Tetragonal NaIn3P2Te2 from first principles

NaIn3P2Te2 was modelled from AgIn3P2Te2 (P-4m2; itself a constructed crystal) by replacing Ag by Na.

We optimised the atoms and lattice with plane-wave PBEsol in GPAW, keeping the symmetry. We then ran the hybrid HSE06 (VASP) on the result. For comparison we relaxed it with the machine-learned potential SevenNet-l3i5 and r2SCAN (VASP).

Computing times, on virtual CPUs of a shared Intel Xeon server
Method | k-points | One run
PBEsol (GPAW) | 6×6×2 | 94 s on 2 CPUs
r2SCAN (VASP) | 6×6×2 | not given
CAM-B3LYP (VASP) | 3×3×1 | not given
HSE06 (VASP) | 3×3×1 | not given
SevenNet-l3i5 | n/a | under 1 s on 1 CPU
One run is the wall time to compute the 8-atom cell from scratch, at fixed geometry with those k-points, plus any analysis of its bands, orbitals and charges, which differs between methods.

Spin-orbit coupling is left out of the properties listed below, though the crystal holds Te. The formation energy's elemental references include orthorhombic P.

The crystal is tetragonal (P-4m2). Its primitive cell in POSCAR format:
NaIn3P2Te2
1.0
4.2784 0 0
0 4.2784 0
0 0 13.4423
P Na In Te
2 1 3 2
Direct
0 0.5 0.3946
0.5 0 0.6054
0 0 0
0 0 0.5
0.5 0.5 0.2892
0.5 0.5 0.7108
0 0.5 0.8406
0.5 0 0.1594

Na has 4 Te at 3.03 Å.

At 0 K, PBEsol finds it unstable against strain, though N12 in the program VASP finds no imaginary vibration at the zone centre.

Property | PBEsol | HSE06 | SevenNet-l3i5 | r2SCAN
Band gap (eV) | 0.31 | 1.26 | n/a | 0.74
Formation energy (eV/atom) | −0.342 | n/a | −0.410 | −0.528
Volume per atom (Å³) | 30.76 | n/a | 32.37 | 31.33
Harmonic-mean electron mass (m_e) | 0.082 | n/a | n/a | 0.121
Harmonic-mean hole mass (m_e) | 0.80 | n/a | n/a | 0.85
Highest TO phonon at Γ (cm⁻¹) | 307 | n/a | 318 | n/a

In PBEsol the gap is indirect; the valence edge is mainly Te p; the conduction edge is mainly In s and P s. CAM-B3LYP typically makes a semiconductor's gap 2.5 eV too wide. The hybrid CAM-B3LYP in the program VASP disagrees on the band gap, giving 3.84 eV.